Relaxed structures from a DFT study of an O vacancy holding one H in amorphous InGaZnO4 (cooled at 3 K/ps)

They can include metastable forms and reference structures, such as a clean host or a free molecule. Learned potentials proposed many of the starting structures, and made any amorphous part.

A periodic cell (Ga24HIn24O95Zn24, charge +1), relaxed in HSE06:
168
Lattice="12.8775 0 0 0 12.8775 0 0 0 12.8775" pbc="T T T"
O 5.28 4.511 0.431
O 5.457 1.542 0.512
O 8.42 8.952 0.517
O 10.633 10.747 0.451
O 10.001 1.204 0.622
O 11.142 7.218 0.59
O 1.228 10.253 0.75
Zn 11.769 0.807 0.999
O 5.909 8.582 1.047
Zn 9.235 12.218 0.954
In 3.258 4.828 1.051
In 3.43 11.24 1.124
O 9.723 4.481 1.181
Ga 7.603 7.326 1.17
Zn 10.289 8.923 1.186
Zn 12.371 10.921 1.248
In 2.154 8.312 1.342
O 0.655 1.418 1.537
O 5.551 11.639 1.486
O 3.54 6.781 1.617
In 7.056 10.24 1.75
In 8.803 2.547 1.772
Ga 10.481 6.005 1.835
Ga 6.033 0.52 1.895
O 1.452 4.279 1.904
O 7.807 0.7 2.228
Zn 6.048 4.75 2.282
O 9.198 7.284 2.414
O 0.726 7.527 2.534
O 8.765 11.082 2.519
O 6.642 6.551 2.578
O 3.519 9.436 2.574
O 11.817 12.382 2.636
O 11.572 9.511 2.705
Ga 0.937 2.758 2.764
O 7.191 3.379 2.79
In 4.943 7.838 2.844
O 2.577 12.064 2.782
Zn 0.601 5.669 2.967
Zn 0.853 12.775 2.977
O 4.216 4.259 3.101
O 11.556 5.442 3.187
O 5.164 1.102 3.4
Ga 4.135 2.537 3.703
O 9.836 2.627 3.727
Ga 12.837 8.65 3.698
O 6.643 9.105 3.721
In 10.556 10.972 3.743
Zn 8.099 12.578 3.829
O 2.337 2.15 3.864
O 12.442 2.77 4.005
Zn 11.179 1.161 4.169
In 8.391 7.917 4.183
Ga 10.915 4.13 4.329
In 2.926 10.737 4.273
Zn 3.458 5.353 4.618
O 1.592 5.623 4.642
O 1.076 9.88 4.556
O 6.527 11.812 4.636
In 7.91 3.341 4.683
O 9.804 12.661 4.725
O 4.635 6.982 4.787
O 0.672 0.143 4.91
O 9.262 4.897 4.935
O 9.371 9.609 4.882
Ga 6.149 10.147 5.202
Ga 2.188 1.104 5.421
O 12.468 7.892 5.361
In 5.592 0.544 5.501
O 4.355 2.27 5.579
O 6.312 4.521 5.634
O 4.333 9.923 5.566
O 3.408 12.568 5.587
O 7.573 1.523 5.661
Ga 5.975 6.31 5.915
Ga 0.953 6.747 5.867
O 7.693 7.081 5.927
O 11.726 4.313 6.045
O 11.697 10.681 5.997
Zn 12.717 2.681 6.123
O 11.343 1.245 6.341
Ga 0.414 9.474 6.319
Zn 3.878 8.207 6.406
Ga 9.953 10.21 6.515
In 9.32 0.805 6.606
Ga 5.025 3.607 6.628
O 3.767 4.911 6.573
Zn 8.937 5.585 6.635
O 1.972 8.111 6.673
In 12.623 12.497 6.712
O 1.357 1.81 6.942
O 6.826 9.909 6.908
O 1.378 10.983 7.227
O 5.417 7.339 7.385
O 0.668 5.92 7.512
In 3.345 11.815 7.536
O 9.479 11.758 7.502
O 5.567 12.663 7.489
Ga 11.859 5.173 7.646
Zn 7.578 8.25 7.626
O 9.448 8.908 7.651
O 9.159 2.425 8.017
Zn 2.502 5.103 7.981
O 10.33 6.181 8.004
O 5.778 2.808 8.058
O 7.829 4.926 8.141
O 12.541 8.924 8.084
Ga 6.109 11.011 8.185
Ga 7.505 3.173 8.689
Zn 1.369 7.577 8.72
O 4.415 10.5 8.773
O 12.509 12.383 8.813
O 3.287 0.533 8.854
Zn 1.884 1.802 8.9
O 11.996 3.787 8.872
In 10.818 8.358 9.057
Ga 10.329 3.136 9.234
O 3.116 6.532 9.191
In 0.57 10.528 9.188
In 5.32 1.086 9.254
O 2.382 3.708 9.345
In 5.214 6.752 9.347
Ga 9.123 11.337 9.271
Ga 8.907 5.961 9.387
O 7.541 7.314 9.435
O 7.332 11.539 9.413
H 1.845 8.907 9.582
O 7.246 1.839 9.992
O 9.283 4.364 10.211
O 0.505 6.263 10.243
O 9.585 9.783 10.226
O 5.363 4.884 10.286
In 11.952 0.6 10.474
O 10.052 12.418 10.46
Ga 3.772 3.986 10.592
In 0.558 4.086 10.595
O 10.102 7.115 10.574
Zn 3.73 11.066 10.574
O 0.783 1.914 10.679
O 1.817 11.07 10.737
O 10.522 2.148 10.785
O 12.357 9.597 10.916
O 5.099 12.502 10.899
O 4.515 2.345 11
Zn 2.512 6.717 11.089
O 6.507 9.517 11.239
In 8.267 8.364 11.257
Zn 6.72 11.424 11.309
In 8.691 1.083 11.415
O 4.646 7.291 11.372
Zn 10.853 10.772 11.47
In 12.054 6.754 11.723
Ga 1.16 9.725 11.824
O 2.633 4.774 11.864
O 11.945 4.636 11.953
Zn 5.863 5.821 12.008
Ga 4.399 0.846 12.1
In 9.999 3.926 12.118
Ga 5.152 8.824 12.239
O 1.483 7.917 12.255
O 3.769 9.999 12.336
O 12.491 12.679 12.311
Zn 1.274 0.794 12.427
Zn 6.234 3.019 12.402
O 7.584 6.586 12.367
O 7.9 12.356 12.421
O 8.138 2.849 12.53
O 2.959 0.09 12.827

A periodic cell (Ga24HIn24O95Zn24, charge +1), relaxed in r2SCAN:
168
Lattice="12.8775 0 0 0 12.8775 0 0 0 12.8775" pbc="T T T"
O 5.348 1.578 0.351
O 5.315 4.519 0.435
O 8.509 9.037 0.512
O 10.024 1.171 0.637
O 11.254 7.34 0.635
O 10.854 10.855 0.564
O 1.274 10.167 0.698
Zn 9.27 12.183 0.902
In 3.286 4.752 1.038
O 5.999 8.504 1.064
O 9.651 4.592 1.227
Ga 7.74 7.357 1.159
Zn 10.371 9.007 1.225
In 3.364 11.188 1.156
Zn 11.651 0.927 1.369
O 5.493 11.637 1.417
O 0.602 1.284 1.503
In 2.169 8.242 1.467
Zn 12.537 10.853 1.532
Ga 5.974 0.56 1.73
In 8.721 2.588 1.685
O 3.554 6.704 1.726
Ga 10.559 6.08 1.796
In 7.027 10.249 1.766
O 1.414 4.266 1.902
O 7.741 0.702 2.119
Zn 6.076 4.765 2.222
O 9.292 7.377 2.413
O 8.765 11.09 2.49
O 6.782 6.533 2.622
Ga 0.896 2.711 2.686
O 7.066 3.297 2.749
O 3.552 9.404 2.659
O 0.752 7.583 2.763
O 2.243 11.79 2.833
O 11.795 12.415 2.832
In 5.003 7.78 2.874
O 11.678 9.577 2.884
Zn 0.59 5.668 2.994
O 4.189 4.21 3.059
O 11.551 5.406 3.172
O 5.079 1.008 3.287
Zn 0.772 12.843 3.339
Ga 4.088 2.469 3.58
O 2.289 1.979 3.728
O 9.719 2.67 3.679
O 6.595 9.07 3.738
Zn 7.971 12.592 3.729
O 12.344 2.606 3.848
In 10.447 10.967 3.866
Ga 12.848 8.691 3.958
Zn 10.937 1.154 4.194
In 8.307 7.74 4.182
Ga 10.782 4.149 4.289
In 2.871 10.615 4.372
In 7.802 3.343 4.629
Zn 3.499 5.34 4.552
O 1.624 5.625 4.64
O 6.451 11.743 4.579
O 9.583 12.717 4.723
O 4.623 6.978 4.84
O 9.247 9.484 4.918
O 9.137 4.933 4.958
O 1.173 9.531 5.097
Ga 6.157 10.088 5.242
O 0.671 0.254 5.277
O 12.284 7.419 5.312
In 5.522 0.474 5.449
Ga 2.305 1.179 5.489
O 4.242 2.199 5.492
O 6.177 4.501 5.52
O 3.395 12.507 5.573
O 7.393 1.565 5.653
O 4.31 9.902 5.738
O 11.486 10.704 5.826
Zn 12.665 2.439 5.916
O 11.67 4.119 5.926
Ga 5.93 6.275 6.025
Ga 1.012 6.598 5.985
O 7.637 7.065 6.012
H 11.636 7.728 5.964
O 11.168 1.21 6.36
Ga 4.944 3.558 6.545
O 3.645 4.835 6.513
Zn 3.901 8.147 6.519
Ga 9.798 10.23 6.527
In 9.109 0.899 6.675
O 1.569 2.367 6.737
Zn 8.611 5.379 6.737
O 6.939 9.894 6.901
In 12.301 12.349 6.881
Ga 0.659 9.358 7.014
O 2.034 7.797 7.075
Zn 2.121 4.127 7.408
O 0.623 5.539 7.448
O 9.271 11.81 7.41
Ga 11.733 4.919 7.545
O 5.345 7.277 7.473
O 1.39 11.014 7.524
In 3.454 11.612 7.507
O 5.566 12.62 7.493
Zn 7.769 8.292 7.634
O 10.178 5.904 7.822
O 9.652 8.932 7.791
O 8.813 2.666 8.047
O 5.492 2.78 8.073
O 7.167 5.068 8.096
Ga 6.277 11.013 8.217
O 0.125 0.594 8.699
Zn 1.826 6.622 8.745
O 11.654 11.119 8.735
O 3.1 0.336 8.819
Zn 1.742 1.697 8.767
O 4.604 10.392 8.779
Ga 7.112 3.378 8.876
O 11.801 3.71 8.928
In 11.371 8.995 9.062
In 5.114 1.038 9.237
Ga 10.029 3.332 9.258
O 2.13 3.541 9.302
In 5.653 6.353 9.301
Ga 9.367 11.504 9.266
Ga 9.251 6.344 9.389
O 7.7 7.426 9.435
O 7.49 11.517 9.446
O 3.498 5.893 9.475
In 0.682 11.6 9.553
O 9.899 0.175 10.065
O 9.01 4.68 10.125
O 6.957 1.996 10.159
O 0.711 6.262 10.256
In 11.764 1.07 10.404
Ga 3.672 4.056 10.378
O 10.339 7.453 10.401
O 2.053 10.38 10.41
O 5.623 4.537 10.479
O 9.796 10.116 10.458
Zn 3.93 10.839 10.584
In 0.486 4.166 10.74
O 4.168 2.261 10.839
O 10.297 2.537 10.918
O 5.051 12.461 10.891
O 12.442 9.173 11.125
O 0.488 2.134 11.249
In 8.458 8.595 11.239
Zn 2.877 6.616 11.293
O 6.586 9.572 11.288
Zn 6.772 11.492 11.282
In 8.59 1.24 11.39
O 4.88 7.179 11.373
O 12.669 12.292 11.448
In 12.151 7.032 11.642
Zn 11.264 10.822 11.584
Ga 1.299 9.493 11.806
O 2.646 4.681 11.881
O 11.749 4.97 11.854
Ga 4.208 0.824 12.026
Zn 6.108 3.025 12.03
In 9.744 4.325 12.081
Zn 6.102 5.766 12.085
Ga 5.266 8.755 12.237
O 1.696 7.746 12.343
O 7.832 6.582 12.363
O 3.834 9.888 12.381
O 7.966 12.418 12.38
Zn 1.102 0.775 12.481
O 8.037 2.981 12.548
O 2.805 12.825 12.755

A periodic cell (Ga24HIn24O95Zn24, charge +1), relaxed in HSE06:
168
Lattice="12.8775 0 0 0 12.8775 0 0 0 12.8775" pbc="T T T"
O 5.361 1.575 0.344
O 5.303 4.528 0.451
O 8.494 9.044 0.523
O 11.226 7.322 0.622
O 10.846 10.841 0.558
O 10.033 1.179 0.658
O 1.27 10.165 0.704
Zn 9.266 12.192 0.892
In 3.283 4.767 1.052
O 5.982 8.537 1.069
O 9.649 4.584 1.2
Ga 7.716 7.376 1.161
Zn 10.359 8.998 1.217
In 3.362 11.196 1.155
Zn 11.657 0.932 1.397
O 5.49 11.645 1.436
O 0.609 1.302 1.49
In 2.163 8.243 1.473
Zn 12.522 10.836 1.53
Ga 5.971 0.566 1.732
In 8.72 2.582 1.676
O 3.545 6.711 1.739
Ga 10.533 6.071 1.794
In 7.021 10.263 1.757
O 1.427 4.271 1.924
O 7.733 0.712 2.123
Zn 6.071 4.769 2.234
O 9.267 7.363 2.422
O 8.755 11.096 2.485
O 6.753 6.554 2.604
Ga 0.909 2.71 2.684
O 7.1 3.325 2.749
O 3.54 9.399 2.656
O 0.737 7.598 2.752
O 2.263 11.784 2.841
O 11.817 12.406 2.829
In 4.995 7.795 2.867
O 11.666 9.577 2.899
Zn 0.573 5.678 3.002
O 4.184 4.2 3.069
O 11.532 5.395 3.163
O 5.098 1.028 3.294
Zn 0.791 12.844 3.344
Ga 4.084 2.464 3.591
O 2.292 1.968 3.734
O 9.734 2.664 3.661
O 6.593 9.088 3.736
Zn 7.965 12.587 3.724
O 12.359 2.591 3.841
In 10.448 10.98 3.857
Ga 12.846 8.695 3.961
Zn 10.937 1.155 4.2
In 8.306 7.808 4.175
Ga 10.782 4.14 4.292
In 2.87 10.602 4.371
In 7.813 3.322 4.623
Zn 3.492 5.347 4.553
O 1.625 5.669 4.638
O 6.451 11.755 4.603
O 9.583 12.715 4.713
O 4.635 6.975 4.826
O 9.252 9.517 4.918
O 9.145 4.871 4.992
O 1.17 9.536 5.097
Ga 6.142 10.098 5.241
O 0.683 0.249 5.285
O 12.288 7.434 5.323
In 5.529 0.48 5.462
Ga 2.31 1.175 5.498
O 4.251 2.192 5.494
O 6.199 4.497 5.539
O 3.397 12.504 5.586
O 7.411 1.563 5.66
O 4.305 9.883 5.71
O 11.485 10.734 5.815
Zn 12.67 2.432 5.907
O 11.695 4.122 5.916
Ga 5.949 6.28 5.987
Ga 1.014 6.612 5.997
O 7.653 7.067 5.981
H 11.653 7.754 5.977
O 11.174 1.193 6.353
Ga 4.948 3.56 6.537
O 3.636 4.811 6.504
Zn 3.919 8.138 6.529
Ga 9.82 10.248 6.528
In 9.124 0.878 6.659
O 1.57 2.356 6.743
Zn 8.62 5.387 6.739
O 6.904 9.882 6.905
In 12.319 12.349 6.876
Ga 0.672 9.356 7.023
O 2.039 7.805 7.079
Zn 2.116 4.116 7.416
O 0.627 5.547 7.449
O 9.266 11.811 7.417
Ga 11.739 4.92 7.535
O 5.358 7.229 7.463
O 1.39 11.014 7.537
In 3.435 11.65 7.52
O 5.563 12.633 7.496
Zn 7.779 8.295 7.625
O 10.185 5.894 7.83
O 9.662 8.931 7.765
O 8.854 2.632 8.048
O 5.521 2.768 8.047
O 7.21 5.04 8.131
Ga 6.256 11.02 8.208
O 0.118 0.562 8.707
O 11.641 11.092 8.725
O 3.116 0.377 8.802
Zn 1.72 1.696 8.787
Ga 7.161 3.318 8.811
Zn 1.814 6.623 8.759
O 4.576 10.417 8.764
O 11.813 3.713 8.915
In 11.354 8.98 9.055
In 5.11 1.058 9.235
Ga 10.053 3.333 9.255
O 2.129 3.547 9.317
In 5.657 6.314 9.289
Ga 9.348 11.492 9.27
Ga 9.249 6.327 9.396
O 7.704 7.413 9.426
O 7.477 11.506 9.431
O 3.493 5.899 9.479
In 0.639 11.561 9.556
O 9.904 0.136 10.098
O 6.97 1.99 10.13
O 9.068 4.672 10.148
O 0.705 6.26 10.278
In 11.765 1.039 10.408
Ga 3.664 4.068 10.401
O 10.343 7.447 10.387
O 9.771 10.09 10.448
O 2.029 10.393 10.428
O 5.585 4.56 10.513
Zn 3.909 10.856 10.579
In 0.495 4.163 10.743
O 4.177 2.269 10.84
O 10.308 2.503 10.898
O 5.045 12.475 10.875
O 12.434 9.157 11.126
O 0.486 2.125 11.222
In 8.431 8.582 11.242
Zn 2.882 6.621 11.304
O 6.588 9.581 11.297
Zn 6.766 11.502 11.267
In 8.58 1.232 11.369
O 4.865 7.209 11.37
O 12.66 12.278 11.444
In 12.123 7.017 11.633
Zn 11.242 10.803 11.577
Ga 1.281 9.491 11.816
O 2.645 4.686 11.901
O 11.77 4.95 11.858
Ga 4.221 0.831 12.022
Zn 6.114 3.045 12.037
In 9.795 4.261 12.079
Zn 6.058 5.797 12.1
Ga 5.26 8.775 12.237
O 7.783 6.637 12.358
O 1.716 7.765 12.354
O 3.847 9.925 12.381
O 7.962 12.427 12.37
Zn 1.116 0.787 12.474
O 8.053 2.959 12.533
O 2.821 12.842 12.763
